Relaxed structures from a DFT study of Fe on W's site beside a vacancy of Se in free-standing monolayer 2H-WSe2

They can include metastable forms and reference structures, such as a clean host or a free molecule. Learned potentials proposed many of the starting structures, and made any amorphous part.

A slab (FeSe71W35, charge -1, net moment 1 μB), relaxed in r2SCAN+rVV10:
107
Lattice="19.7951 0 0 -9.8975 17.143 0 0 0 19" pbc="T T F"
Se 3.291 1.932 7.812
Se 16.5 1.934 7.811
Se -1.654 4.752 7.813
Se 1.652 4.751 7.812
Se -6.571 13.309 7.832
Se 6.572 13.311 7.833
Se 9.897 13.331 7.84
Se -8.216 16.155 7.785
Se -4.929 16.186 7.827
Se 4.93 16.187 7.828
Se 8.219 16.159 7.789
Se 6.595 1.917 7.866
Se 9.897 1.915 7.884
Se 13.199 1.917 7.867
Se 4.95 4.769 7.871
Se 8.246 4.766 7.89
Se 11.547 4.766 7.89
Se 14.844 4.77 7.872
Se -3.299 7.611 7.87
Se 0 7.625 7.852
Se 3.298 7.611 7.87
Se 6.597 7.619 7.884
Se 9.897 7.618 7.891
Se 13.197 7.619 7.884
Se -4.943 10.465 7.875
Se -1.649 10.476 7.866
Se 1.648 10.476 7.866
Se 4.943 10.466 7.875
Se 8.245 10.471 7.873
Se 11.55 10.471 7.873
Se -3.288 13.329 7.862
Se 0 13.335 7.868
Se 3.289 13.33 7.863
Se -1.645 16.197 7.867
Se 1.645 16.197 7.867
Se -0.002 1.679 7.95
Fe 9.902 16.821 9.304
W -1.575 2.866 9.432
W 1.57 2.866 9.431
W 3.323 0.04 9.46
W 6.589 0.001 9.519
W 9.897 0.003 9.538
W 13.206 0.001 9.52
W 16.47 0.044 9.46
W 4.923 2.861 9.516
W 8.238 2.857 9.546
W 11.556 2.857 9.547
W 14.87 2.862 9.517
W -3.275 5.697 9.525
W 0 5.696 9.492
W 3.273 5.696 9.525
W 6.59 5.717 9.548
W 13.203 5.717 9.548
W -4.941 8.564 9.543
W -1.647 8.567 9.526
W 1.646 8.567 9.526
W 4.94 8.564 9.543
W 8.244 8.576 9.549
W 11.55 8.576 9.549
W -6.594 11.433 9.531
W -3.294 11.428 9.533
W 0 11.428 9.532
W 3.294 11.428 9.533
W 6.594 11.434 9.531
W 9.897 11.438 9.523
W -8.208 14.295 9.473
W -4.951 14.286 9.51
W -1.648 14.29 9.53
W 1.648 14.291 9.53
W 4.951 14.287 9.51
W 8.209 14.297 9.474
W 9.897 5.714 9.556
Se -8.334 16.295 11.02
Se 8.337 16.299 11.018
Se 3.182 1.918 11.136
Se 16.61 1.92 11.138
Se 9.898 13.39 11.141
Se 6.563 1.901 11.193
Se 9.897 1.904 11.207
Se 13.23 1.902 11.193
Se -1.589 4.694 11.168
Se 1.587 4.694 11.168
Se 4.922 4.751 11.194
Se 8.238 4.759 11.214
Se 11.556 4.76 11.215
Se 14.872 4.752 11.195
Se -3.28 7.596 11.196
Se 0 7.591 11.175
Se 3.28 7.596 11.196
Se 6.589 7.622 11.213
Se 9.897 7.626 11.214
Se 13.205 7.622 11.213
Se -4.945 10.479 11.199
Se -1.647 10.47 11.195
Se 1.647 10.47 11.195
Se 4.945 10.48 11.198
Se 8.25 10.497 11.198
Se 11.544 10.497 11.199
Se -3.306 13.342 11.187
Se 0 13.336 11.195
Se 3.306 13.343 11.187
Se -6.605 13.359 11.181
Se 6.606 13.36 11.182
Se -4.981 16.204 11.163
Se -1.662 16.196 11.193
Se 1.661 16.197 11.194
Se 4.981 16.205 11.164

A slab (FeSe71W35, charge -1, net moment 3 μB), relaxed in r2SCAN+rVV10:
107
Lattice="19.7951 0 0 -9.8975 17.143 0 0 0 19" pbc="T T F"
Se 0 1.839 7.793
Se 3.285 1.923 7.794
Se 16.51 1.923 7.794
Se -1.663 4.785 7.784
Se 1.662 4.785 7.784
Se 0 7.644 7.838
Se -6.592 13.316 7.837
Se 6.592 13.316 7.837
Se 9.897 13.288 7.839
Se -8.277 16.155 7.806
Se -4.951 16.182 7.823
Se 4.951 16.182 7.823
Se 8.277 16.156 7.807
Se 6.59 1.912 7.859
Se 9.897 1.91 7.876
Se 13.204 1.912 7.859
Se 4.95 4.767 7.859
Se 8.247 4.761 7.885
Se 11.548 4.761 7.885
Se 14.844 4.767 7.859
Se -3.303 7.624 7.861
Se 3.303 7.624 7.861
Se 6.597 7.615 7.883
Se 9.897 7.611 7.891
Se 13.197 7.615 7.882
Se -4.951 10.471 7.875
Se -1.652 10.485 7.863
Se 1.651 10.485 7.863
Se 4.95 10.471 7.875
Se 8.244 10.459 7.881
Se 11.55 10.459 7.881
Se -3.299 13.332 7.863
Se 0 13.339 7.864
Se 3.298 13.332 7.863
Se -1.651 16.196 7.863
Se 1.651 16.196 7.863
Fe -0.001 -0.002 9.369
W 3.292 0.026 9.449
W -1.559 2.882 9.383
W 1.558 2.882 9.383
W 6.576 0 9.513
W 9.897 0.002 9.531
W 13.218 0 9.513
W 16.503 0.027 9.45
W 4.914 2.858 9.503
W 8.236 2.851 9.539
W 11.558 2.851 9.539
W 14.881 2.858 9.503
W -3.279 5.705 9.51
W 0 5.708 9.468
W 3.278 5.704 9.51
W 6.587 5.709 9.541
W 13.207 5.709 9.541
W -4.942 8.566 9.54
W -1.648 8.573 9.519
W 1.647 8.573 9.519
W 4.941 8.566 9.54
W -6.595 11.435 9.536
W -3.3 11.43 9.532
W 0 11.433 9.528
W 3.299 11.43 9.532
W 6.595 11.435 9.536
W 9.897 11.418 9.536
W 8.254 14.24 9.488
W 11.54 14.24 9.489
W -4.963 14.29 9.51
W -1.652 14.291 9.526
W 1.651 14.291 9.526
W 4.963 14.291 9.51
W 9.897 5.707 9.552
W 8.243 8.562 9.551
W 11.551 8.562 9.551
Se -8.367 16.298 11.012
Se 8.366 16.299 11.013
Se 3.157 1.918 11.109
Se 16.637 1.918 11.109
Se -1.587 4.696 11.137
Se 1.586 4.696 11.137
Se 6.553 1.9 11.182
Se 9.897 1.901 11.199
Se 13.242 1.9 11.182
Se 4.914 4.745 11.183
Se 14.88 4.745 11.183
Se 8.235 4.751 11.208
Se 11.559 4.751 11.208
Se -3.278 7.598 11.188
Se 0 7.593 11.163
Se 3.278 7.598 11.188
Se 6.585 7.611 11.21
Se 9.897 7.612 11.216
Se 13.21 7.611 11.21
Se -4.946 10.479 11.2
Se -1.647 10.474 11.191
Se 1.647 10.473 11.191
Se 4.945 10.479 11.201
Se 8.243 10.477 11.205
Se 11.552 10.477 11.205
Se -3.311 13.346 11.185
Se 0 13.34 11.191
Se 3.311 13.346 11.185
Se 9.897 13.34 11.181
Se -6.611 13.358 11.19
Se 6.611 13.359 11.19
Se -5.001 16.21 11.157
Se -1.668 16.198 11.186
Se 1.667 16.199 11.186
Se 5.001 16.211 11.157

A slab (FeSe71W35, charge -1, net moment 5 μB), relaxed in r2SCAN+rVV10:
107
Lattice="19.7951 0 0 -9.8975 17.143 0 0 0 19" pbc="T T F"
Se -0.003 1.882 7.749
Se 3.298 1.92 7.828
Se 16.494 1.92 7.829
Se -1.668 4.776 7.815
Se 1.668 4.775 7.816
Se 6.597 1.913 7.895
Se 9.897 1.913 7.912
Se 13.198 1.913 7.896
Se 4.956 4.769 7.891
Se 8.249 4.767 7.917
Se 11.546 4.766 7.918
Se 14.839 4.769 7.892
Se -3.303 7.621 7.892
Se 0 7.635 7.869
Se 3.303 7.621 7.892
Se 6.601 7.622 7.916
Se 9.897 7.623 7.927
Se 13.194 7.622 7.916
Se -4.947 10.469 7.913
Se -1.65 10.48 7.896
Se 1.65 10.48 7.896
Se 4.947 10.469 7.913
Se 8.249 10.479 7.92
Se 11.546 10.479 7.92
Se -6.569 13.308 7.871
Se -3.29 13.33 7.901
Se 0 13.334 7.9
Se 3.291 13.331 7.901
Se 6.569 13.309 7.873
Se 9.897 13.355 7.922
Se -8.241 16.162 7.861
Se -4.932 16.184 7.871
Se -1.643 16.194 7.896
Se 1.644 16.194 7.896
Se 4.933 16.185 7.872
Se 8.243 16.164 7.865
W -1.561 2.858 9.412
W 1.558 2.856 9.411
W 3.308 0.032 9.494
W 16.487 0.033 9.497
Fe 0.001 0.29 9.484
W 4.919 2.862 9.538
W 14.874 2.862 9.539
W -3.282 5.702 9.54
W 0 5.696 9.495
W 3.283 5.701 9.54
W -8.175 14.263 9.547
W 8.177 14.263 9.55
W 6.598 -0.001 9.551
W 9.897 0.002 9.568
W 13.197 0 9.552
W 8.239 2.857 9.574
W 11.556 2.858 9.574
W 6.591 5.715 9.575
W 9.897 5.714 9.586
W 13.204 5.715 9.575
W -4.94 8.562 9.574
W -1.647 8.566 9.551
W 1.647 8.566 9.551
W 4.94 8.562 9.575
W 8.243 8.576 9.587
W 11.552 8.576 9.587
W -6.59 11.434 9.576
W -3.293 11.427 9.568
W 0 11.426 9.563
W 3.292 11.427 9.568
W 6.59 11.434 9.577
W 9.897 11.437 9.58
W -4.951 14.284 9.553
W -1.646 14.29 9.563
W 1.645 14.29 9.564
W 4.951 14.284 9.554
Se 3.168 1.92 11.149
Se -8.299 16.275 11.104
Se 8.301 16.277 11.104
Se 6.559 1.904 11.218
Se 9.897 1.905 11.235
Se 13.234 1.905 11.219
Se 16.625 1.921 11.151
Se -1.588 4.681 11.159
Se 1.588 4.679 11.159
Se 4.918 4.749 11.217
Se 8.237 4.758 11.243
Se 11.557 4.758 11.243
Se 14.876 4.75 11.217
Se -3.276 7.592 11.221
Se 0 7.58 11.193
Se 3.276 7.591 11.222
Se 6.587 7.616 11.245
Se 9.897 7.621 11.249
Se 13.208 7.616 11.245
Se -4.938 10.471 11.235
Se -1.645 10.465 11.226
Se 1.644 10.465 11.226
Se 4.937 10.471 11.236
Se 8.245 10.489 11.246
Se 11.55 10.49 11.245
Se -6.574 13.341 11.249
Se -3.298 13.341 11.224
Se 0 13.333 11.228
Se 3.298 13.341 11.225
Se 9.899 13.388 11.199
Se -4.977 16.214 11.194
Se -1.658 16.196 11.227
Se 1.657 16.196 11.227
Se 4.977 16.215 11.196
Se 6.574 13.34 11.251

A slab (FeSe71W35, charge -1, net moment 5 μB), relaxed in r2SCAN+rVV10:
107
Lattice="19.7951 0 0 -9.8975 17.143 0 0 0 19" pbc="T T F"
Se 3.295 1.931 7.811
Se 16.498 1.929 7.832
Se -1.662 4.81 7.794
Se 1.66 4.798 7.804
Se -6.573 13.301 7.836
Se 6.573 13.304 7.843
Se 9.897 13.293 7.844
Se -8.196 16.13 7.777
Se 8.217 16.139 7.801
Se -4.92 16.177 7.834
Se 4.932 16.181 7.847
Se 6.597 1.911 7.876
Se 9.897 1.909 7.894
Se 13.197 1.912 7.881
Se 4.946 4.769 7.883
Se 8.246 4.761 7.896
Se 11.548 4.76 7.897
Se 14.847 4.767 7.887
Se -3.304 7.632 7.875
Se 0.001 7.642 7.871
Se 3.303 7.629 7.876
Se 6.596 7.614 7.89
Se 9.896 7.609 7.896
Se 13.198 7.613 7.889
Se -4.943 10.47 7.88
Se -1.647 10.486 7.874
Se 1.65 10.486 7.877
Se 4.944 10.47 7.884
Se 8.241 10.457 7.88
Se 11.552 10.456 7.878
Se -3.287 13.329 7.872
Se 0.002 13.338 7.88
Se 3.291 13.331 7.877
Se -1.643 16.195 7.879
Se 1.647 16.196 7.882
Se -0.012 1.803 8.05
W 1.654 2.946 9.443
Fe 9.895 16.794 9.351
W 3.319 0.013 9.453
W 13.205 -0.001 9.538
W 16.475 0.012 9.487
W 4.923 2.85 9.523
W 14.865 2.851 9.533
W -1.665 2.977 9.457
W -3.272 5.726 9.535
W -0.005 5.704 9.503
W 3.273 5.722 9.535
W -4.946 8.571 9.549
W -1.654 8.583 9.537
W 1.655 8.582 9.538
W -6.591 11.427 9.536
W -3.295 11.43 9.542
W 0 11.433 9.544
W 3.296 11.431 9.545
W 6.593 11.429 9.541
W 9.898 11.414 9.531
W 8.228 14.239 9.49
W 11.572 14.237 9.487
W -4.952 14.282 9.517
W -1.648 14.29 9.542
W 1.649 14.29 9.545
W 4.953 14.284 9.527
W -3.307 17.14 9.531
W 9.897 0 9.551
W 8.238 2.854 9.555
W 11.554 2.854 9.557
W 6.591 5.714 9.554
W 9.896 5.708 9.562
W 13.201 5.715 9.555
W 4.945 8.569 9.552
W 8.243 8.565 9.555
W 11.551 8.565 9.554
Se 3.191 1.902 11.138
Se -8.323 16.248 11.053
Se 8.32 16.259 11.066
Se 6.565 1.9 11.201
Se 9.895 1.903 11.217
Se 13.224 1.901 11.208
Se 16.6 1.913 11.153
Se 1.608 4.744 11.19
Se 4.922 4.749 11.196
Se -1.613 4.761 11.205
Se 8.237 4.756 11.221
Se 11.554 4.757 11.223
Se 14.87 4.756 11.199
Se -3.29 7.62 11.207
Se 0 7.61 11.181
Se 3.288 7.615 11.209
Se 6.59 7.616 11.22
Se 9.897 7.618 11.22
Se 13.204 7.618 11.219
Se -4.947 10.482 11.208
Se -1.648 10.48 11.208
Se 1.648 10.48 11.21
Se 4.947 10.48 11.211
Se 8.248 10.479 11.207
Se 11.549 10.48 11.205
Se -6.601 13.343 11.193
Se -3.308 13.342 11.197
Se -0.001 13.339 11.209
Se 3.306 13.341 11.203
Se 6.607 13.346 11.199
Se 9.901 13.339 11.164
Se -4.988 16.198 11.171
Se -1.663 16.194 11.206
Se 1.659 16.195 11.209
Se 4.977 16.196 11.187

A slab (FeSe71W35, charge -1, net moment 1 μB), relaxed in HSE06:
107
Lattice="19.7233 0 0 -9.8616 17.0809 0 0 0 19" pbc="T T F"
Se 3.294 1.929 7.804
Se 16.428 1.929 7.805
Se -1.654 4.74 7.801
Se 1.653 4.74 7.8
Se -0.001 7.6 7.845
Se -6.536 13.253 7.827
Se 6.535 13.254 7.827
Se 9.86 13.288 7.849
Se -8.169 16.091 7.793
Se -4.906 16.126 7.829
Se 4.906 16.127 7.831
Se 8.17 16.093 7.795
Se -0.001 1.714 7.907
Se 6.576 1.908 7.866
Se 9.862 1.906 7.884
Se 13.146 1.908 7.868
Se 8.219 4.748 7.888
Se 11.504 4.748 7.889
Se 4.937 4.754 7.867
Se 14.785 4.754 7.868
Se -3.288 7.585 7.865
Se 3.287 7.585 7.864
Se 6.574 7.592 7.881
Se 9.861 7.59 7.89
Se 13.148 7.591 7.882
Se -4.923 10.426 7.874
Se -1.642 10.438 7.864
Se 1.641 10.438 7.864
Se 4.922 10.426 7.874
Se 8.214 10.433 7.872
Se 11.508 10.433 7.872
Se -3.273 13.28 7.863
Se 0 13.285 7.868
Se 3.273 13.28 7.863
Se -1.637 16.137 7.867
Se 1.636 16.137 7.868
Fe 9.864 16.783 9.317
W -1.582 2.856 9.414
W 1.581 2.857 9.412
W 6.57 -0.001 9.517
W 9.861 0.002 9.536
W 13.153 -0.001 9.519
W 3.323 0.051 9.456
W 16.4 0.052 9.458
W 8.21 2.848 9.543
W 11.512 2.848 9.543
W 4.911 2.855 9.509
W 14.812 2.854 9.511
W -3.266 5.678 9.516
W -0.001 5.674 9.476
W 3.265 5.678 9.515
W 6.569 5.697 9.542
W 13.153 5.698 9.543
W -4.923 8.531 9.537
W -1.642 8.535 9.518
W 1.64 8.535 9.518
W 4.922 8.531 9.537
W 8.214 8.545 9.544
W 11.508 8.545 9.544
W -6.568 11.389 9.526
W -3.281 11.385 9.529
W -0.001 11.385 9.527
W 3.28 11.385 9.529
W 6.567 11.389 9.527
W 9.861 11.394 9.519
W -8.155 14.228 9.473
W -4.93 14.23 9.508
W -1.641 14.238 9.528
W 1.64 14.238 9.528
W 4.93 14.23 9.509
W 8.153 14.228 9.474
W 9.861 5.694 9.551
Se -8.286 16.218 11.026
Se 8.288 16.219 11.026
Se 3.18 1.918 11.127
Se 16.543 1.918 11.129
Se -1.584 4.677 11.148
Se 1.583 4.677 11.147
Se 9.861 13.341 11.126
Se 6.542 1.896 11.184
Se 9.861 1.898 11.201
Se 13.18 1.895 11.185
Se 4.905 4.737 11.183
Se 8.209 4.743 11.207
Se 11.513 4.743 11.207
Se 14.817 4.737 11.184
Se -3.268 7.567 11.185
Se -0.001 7.558 11.16
Se 3.266 7.567 11.184
Se 6.566 7.594 11.204
Se 9.861 7.598 11.206
Se 13.156 7.594 11.204
Se -4.925 10.437 11.19
Se -1.641 10.429 11.187
Se 1.639 10.428 11.187
Se 4.924 10.437 11.19
Se 8.22 10.457 11.191
Se 11.502 10.457 11.191
Se -6.569 13.301 11.182
Se -3.291 13.291 11.181
Se -0.001 13.285 11.189
Se 3.29 13.291 11.182
Se 6.568 13.3 11.183
Se -4.96 16.145 11.158
Se -1.654 16.136 11.189
Se 1.653 16.136 11.189
Se 4.959 16.145 11.159

A slab (FeSe71W35, charge -1, net moment 3 μB), relaxed in HSE06:
107
Lattice="19.7233 0 0 -9.8616 17.0809 0 0 0 19" pbc="T T F"
Se 0 1.92 7.744
Se -1.664 4.788 7.808
Se 1.664 4.788 7.808
Se -8.207 16.098 7.828
Se 8.207 16.098 7.828
Se 3.256 1.908 7.864
Se 6.566 1.905 7.907
Se 9.862 1.905 7.926
Se 13.158 1.905 7.907
Se 16.468 1.908 7.864
Se 4.933 4.746 7.904
Se 8.217 4.744 7.933
Se 11.507 4.744 7.933
Se 14.791 4.746 7.904
Se -3.296 7.601 7.902
Se 0 7.634 7.867
Se 3.297 7.601 7.901
Se 6.575 7.587 7.927
Se 9.862 7.583 7.935
Se 13.148 7.588 7.927
Se -4.932 10.435 7.916
Se 4.933 10.435 7.916
Se 8.215 10.423 7.926
Se 11.509 10.423 7.926
Se -1.647 10.454 7.903
Se 1.647 10.454 7.903
Se 9.862 13.246 7.882
Se -6.574 13.27 7.898
Se -3.287 13.286 7.909
Se 0 13.294 7.908
Se 3.287 13.286 7.908
Se 6.574 13.27 7.897
Se -4.913 16.124 7.875
Se -1.64 16.138 7.912
Se 1.64 16.138 7.912
Se 4.913 16.124 7.875
Fe 0 0.156 9.415
W -1.505 2.917 9.415
W 1.506 2.916 9.415
W 4.897 2.849 9.548
W 14.826 2.849 9.547
W -3.267 5.686 9.547
W 0 5.701 9.487
W 3.267 5.686 9.547
W 8.245 14.2 9.537
W 11.479 14.2 9.537
W -6.58 17.064 9.501
W 6.58 17.064 9.501
W 6.564 0.003 9.561
W 9.862 0.004 9.578
W 13.159 0.003 9.561
W 8.205 2.842 9.585
W 11.518 2.842 9.584
W 6.56 5.689 9.584
W 9.862 5.688 9.596
W 13.163 5.689 9.584
W -4.925 8.538 9.579
W -1.642 8.547 9.551
W 1.643 8.547 9.551
W 4.925 8.538 9.579
W 8.215 8.531 9.592
W 11.509 8.531 9.592
W -6.567 11.387 9.578
W -3.288 11.39 9.572
W 0 11.394 9.566
W 3.288 11.389 9.571
W 6.567 11.386 9.577
W 9.862 11.38 9.578
W -4.937 14.243 9.556
W -1.645 14.238 9.57
W 1.645 14.238 9.57
W 4.937 14.243 9.556
Se 3.121 1.911 11.123
Se 16.603 1.911 11.122
Se -8.29 16.216 11.1
Se 8.29 16.216 11.1
Se 6.527 1.896 11.226
Se 9.862 1.897 11.242
Se 13.196 1.896 11.226
Se -1.566 4.699 11.173
Se 1.567 4.699 11.173
Se 4.892 4.728 11.223
Se 8.204 4.737 11.247
Se 11.519 4.737 11.247
Se 14.831 4.728 11.222
Se -3.265 7.574 11.22
Se 0 7.571 11.189
Se 3.265 7.574 11.22
Se 6.561 7.585 11.247
Se 13.163 7.585 11.248
Se -4.925 10.44 11.239
Se -1.641 10.436 11.224
Se 1.641 10.436 11.224
Se 4.925 10.44 11.239
Se 8.213 10.44 11.242
Se 11.51 10.44 11.242
Se -6.591 13.306 11.22
Se -3.298 13.295 11.226
Se 0 13.289 11.231
Se 3.298 13.295 11.226
Se 6.591 13.306 11.219
Se 9.862 13.289 11.229
Se -1.655 16.138 11.229
Se 1.656 16.138 11.229
Se -4.962 16.151 11.205
Se 4.962 16.151 11.204
Se 9.862 7.586 11.256

A slab (FeSe71W35, charge -1, net moment 5 μB), relaxed in HSE06:
107
Lattice="19.7233 0 0 -9.8616 17.0809 0 0 0 19" pbc="T T F"
Se 0 1.886 7.756
Se 3.292 1.912 7.826
Se 16.431 1.912 7.826
Se -1.667 4.767 7.808
Se 1.666 4.767 7.808
Se 6.575 1.906 7.893
Se 9.862 1.907 7.911
Se 13.148 1.906 7.894
Se 4.941 4.754 7.889
Se 8.22 4.75 7.917
Se 11.503 4.75 7.917
Se 14.782 4.754 7.889
Se -3.293 7.595 7.891
Se 0 7.613 7.865
Se 3.293 7.595 7.89
Se 6.578 7.595 7.916
Se 9.862 7.594 7.928
Se 13.145 7.595 7.916
Se -4.928 10.43 7.912
Se -1.644 10.443 7.894
Se 1.644 10.443 7.894
Se 4.928 10.43 7.912
Se 8.218 10.437 7.921
Se 11.505 10.437 7.921
Se -6.543 13.255 7.874
Se -3.278 13.281 7.9
Se 0 13.286 7.898
Se 3.278 13.281 7.9
Se 6.543 13.256 7.874
Se 9.861 13.297 7.921
Se -8.2 16.095 7.86
Se -4.909 16.124 7.87
Se -1.636 16.134 7.894
Se 1.636 16.134 7.894
Se 4.909 16.124 7.87
Se 8.201 16.095 7.861
W -1.561 2.861 9.401
W 1.561 2.861 9.4
W 3.305 0.031 9.49
W 6.576 -0.001 9.546
W 13.147 -0.001 9.546
W 16.417 0.031 9.491
Fe 0.001 0.245 9.478
W 4.904 2.854 9.532
W 14.819 2.854 9.532
W -3.272 5.683 9.534
W 0 5.68 9.486
W 3.272 5.683 9.534
W -1.641 8.537 9.545
W 1.641 8.537 9.545
W -8.148 14.203 9.545
W -4.931 14.231 9.55
W 4.93 14.231 9.55
W 8.148 14.203 9.545
W 9.862 0.002 9.563
W 8.21 2.848 9.569
W 11.513 2.848 9.569
W 6.568 5.695 9.571
W 9.862 5.693 9.583
W 13.155 5.695 9.571
W -4.922 8.531 9.571
W 4.922 8.531 9.571
W 8.213 8.543 9.585
W 11.51 8.543 9.585
W -6.564 11.388 9.574
W -3.28 11.385 9.564
W 0 11.386 9.558
W 3.28 11.385 9.564
W 6.564 11.388 9.574
W 9.862 11.391 9.577
W -1.639 14.238 9.559
W 1.639 14.238 9.559
Se 3.159 1.916 11.137
Se 16.564 1.916 11.138
Se -1.582 4.67 11.149
Se 1.582 4.67 11.149
Se -8.25 16.204 11.107
Se 8.251 16.204 11.107
Se 6.536 1.898 11.209
Se 9.861 1.898 11.226
Se 13.187 1.898 11.209
Se 4.901 4.733 11.209
Se 8.208 4.74 11.236
Se 11.516 4.74 11.236
Se 14.822 4.733 11.209
Se -3.264 7.565 11.213
Se 0 7.554 11.183
Se 3.264 7.565 11.213
Se 6.562 7.587 11.238
Se 9.862 7.592 11.244
Se 13.161 7.587 11.238
Se -4.918 10.432 11.23
Se -1.638 10.427 11.218
Se 1.637 10.427 11.218
Se 4.918 10.432 11.229
Se 8.214 10.449 11.24
Se 11.509 10.449 11.24
Se -6.548 13.289 11.241
Se -3.285 13.293 11.217
Se 0 13.285 11.22
Se 3.284 13.293 11.217
Se 6.548 13.289 11.241
Se 9.862 13.333 11.194
Se -1.65 16.138 11.219
Se 1.65 16.138 11.219
Se -4.953 16.156 11.187
Se 4.953 16.156 11.187

A slab (FeSe71W35, charge -1, net moment 3 μB), relaxed in HSE06:
107
Lattice="19.7233 0 0 -9.8616 17.0809 0 0 0 19" pbc="T T F"
Se 0 1.792 7.818
Se 3.296 1.92 7.807
Se 16.427 1.92 7.807
Se -1.658 4.743 7.801
Se 1.658 4.743 7.801
Se 0 7.6 7.847
Se -6.538 13.26 7.847
Se 6.538 13.26 7.847
Se -8.154 16.093 7.789
Se -4.898 16.128 7.838
Se 4.897 16.128 7.838
Se 8.152 16.092 7.787
Se 6.579 1.913 7.866
Se 9.862 1.911 7.883
Se 13.145 1.912 7.866
Se 4.94 4.757 7.867
Se 8.22 4.756 7.889
Se 11.503 4.756 7.889
Se 14.783 4.757 7.867
Se -3.29 7.588 7.869
Se 3.289 7.587 7.869
Se 6.577 7.6 7.888
Se 9.862 7.601 7.897
Se 13.146 7.6 7.888
Se -4.924 10.43 7.882
Se -1.642 10.437 7.869
Se 1.642 10.437 7.869
Se 4.924 10.43 7.882
Se 8.218 10.447 7.885
Se 11.505 10.447 7.884
Se -3.273 13.28 7.867
Se 0 13.284 7.87
Se 3.272 13.28 7.867
Se 9.862 13.317 7.876
Se -1.633 16.136 7.865
Se 1.633 16.136 7.865
W -1.568 2.844 9.401
W 1.569 2.843 9.401
Fe 9.861 17.053 9.391
W 3.321 0.04 9.464
W 6.582 0.004 9.518
W 9.862 0.005 9.534
W 13.141 0.004 9.518
W 16.402 0.039 9.464
W 4.912 2.858 9.51
W 8.212 2.854 9.542
W 11.511 2.853 9.542
W 14.811 2.858 9.51
W -3.269 5.677 9.516
W 0 5.672 9.476
W 3.269 5.677 9.516
W 6.57 5.701 9.545
W 13.153 5.701 9.545
W -4.922 8.534 9.543
W -1.64 8.533 9.522
W 1.64 8.533 9.522
W 4.922 8.534 9.543
W -6.565 11.391 9.539
W -3.279 11.386 9.535
W 0 11.384 9.531
W 3.278 11.386 9.535
W 6.565 11.391 9.539
W 9.862 11.409 9.536
W -8.15 14.249 9.496
W -4.921 14.234 9.517
W -1.639 14.239 9.53
W 1.638 14.239 9.53
W 4.921 14.233 9.516
W 8.15 14.248 9.496
W 9.862 5.701 9.554
W 8.215 8.553 9.552
W 11.508 8.553 9.552
Se 3.181 1.915 11.123
Se 16.543 1.914 11.122
Se -1.584 4.665 11.139
Se 1.584 4.664 11.139
Se 9.862 13.362 11.144
Se -8.222 16.207 11.095
Se 8.222 16.207 11.095
Se 6.545 1.901 11.184
Se 9.862 1.902 11.199
Se 13.179 1.901 11.184
Se 4.907 4.737 11.186
Se 8.21 4.747 11.208
Se 11.513 4.747 11.208
Se 14.816 4.737 11.186
Se -3.266 7.565 11.188
Se 0 7.553 11.164
Se 3.266 7.564 11.188
Se 6.566 7.597 11.209
Se 9.862 7.603 11.213
Se 13.157 7.597 11.209
Se -4.92 10.438 11.199
Se -1.638 10.427 11.191
Se 1.638 10.427 11.191
Se 4.92 10.438 11.199
Se 8.22 10.465 11.203
Se 11.503 10.465 11.203
Se -6.558 13.302 11.192
Se -3.284 13.293 11.188
Se 0 13.285 11.191
Se 3.284 13.293 11.188
Se 6.558 13.302 11.192
Se -1.648 16.139 11.19
Se 1.648 16.139 11.19
Se -4.942 16.154 11.159
Se 4.942 16.154 11.159

A slab (FeSe71W35, charge -2, net moment 4 μB), relaxed in r2SCAN+rVV10:
107
Lattice="19.7951 0 0 -9.8975 17.143 0 0 0 19" pbc="T T F"
Se -0.002 1.874 7.758
Se 3.286 1.915 7.826
Se 16.507 1.915 7.828
Se -1.664 4.783 7.809
Se 1.663 4.782 7.808
Se -8.238 16.157 7.819
Se 8.24 16.158 7.824
Se 6.593 1.911 7.886
Se 9.898 1.91 7.905
Se 13.202 1.911 7.888
Se 4.95 4.767 7.884
Se 8.247 4.764 7.912
Se 11.548 4.764 7.912
Se 14.844 4.767 7.886
Se -3.303 7.623 7.888
Se 0 7.642 7.863
Se 3.302 7.623 7.888
Se 6.598 7.62 7.911
Se 9.897 7.619 7.919
Se 13.197 7.62 7.911
Se -4.948 10.472 7.903
Se -1.651 10.483 7.891
Se 1.651 10.483 7.891
Se 4.948 10.472 7.904
Se 8.246 10.472 7.913
Se 11.548 10.472 7.913
Se -6.591 13.319 7.877
Se -3.296 13.329 7.892
Se 0 13.335 7.893
Se 3.296 13.33 7.893
Se 6.591 13.32 7.879
Se 9.896 13.321 7.885
Se -4.935 16.181 7.858
Se -1.646 16.191 7.891
Se 1.646 16.192 7.891
Se 4.936 16.181 7.859
Fe 0 0.151 9.415
W -1.545 2.875 9.405
W 1.542 2.874 9.403
W 3.302 0.013 9.48
W 16.493 0.014 9.483
W 4.916 2.859 9.528
W 14.878 2.86 9.53
W -3.279 5.704 9.535
W 0 5.708 9.49
W 3.279 5.703 9.534
W -1.646 8.571 9.545
W 1.646 8.57 9.545
W -4.952 14.288 9.543
W 4.951 14.289 9.544
W 8.244 14.261 9.533
W 11.551 14.262 9.53
W -3.306 17.141 9.542
W 3.306 17.141 9.544
W 9.897 0 9.56
W 8.237 2.853 9.566
W 11.557 2.853 9.566
W 6.586 5.712 9.567
W 9.897 5.712 9.579
W 13.208 5.712 9.568
W -4.939 8.567 9.568
W 4.938 8.567 9.568
W 8.244 8.569 9.579
W 11.551 8.57 9.579
W -6.588 11.433 9.567
W -3.296 11.428 9.561
W 0 11.43 9.557
W 3.296 11.428 9.561
W 6.587 11.433 9.568
W 9.897 11.434 9.569
W -1.649 14.287 9.556
W 1.648 14.287 9.556
Se 3.157 1.913 11.127
Se 16.638 1.914 11.13
Se -8.311 16.28 11.092
Se 8.31 16.279 11.096
Se 6.554 1.902 11.208
Se 9.897 1.902 11.226
Se 13.24 1.902 11.21
Se -1.584 4.688 11.159
Se 1.584 4.687 11.158
Se 4.914 4.744 11.208
Se 14.88 4.746 11.209
Se 8.235 4.754 11.233
Se 11.559 4.754 11.234
Se -3.277 7.595 11.215
Se 0 7.588 11.189
Se 3.276 7.594 11.214
Se 6.585 7.614 11.236
Se 9.897 7.618 11.242
Se 13.209 7.614 11.236
Se -4.941 10.476 11.23
Se -1.646 10.469 11.219
Se 1.645 10.469 11.219
Se 4.94 10.476 11.231
Se 8.243 10.485 11.234
Se 11.551 10.486 11.234
Se -3.306 13.342 11.216
Se 0 13.335 11.221
Se 3.305 13.342 11.217
Se -6.603 13.355 11.219
Se 6.602 13.354 11.22
Se 9.898 13.362 11.213
Se -4.984 16.212 11.186
Se -1.662 16.195 11.216
Se 1.661 16.195 11.217
Se 4.984 16.212 11.187
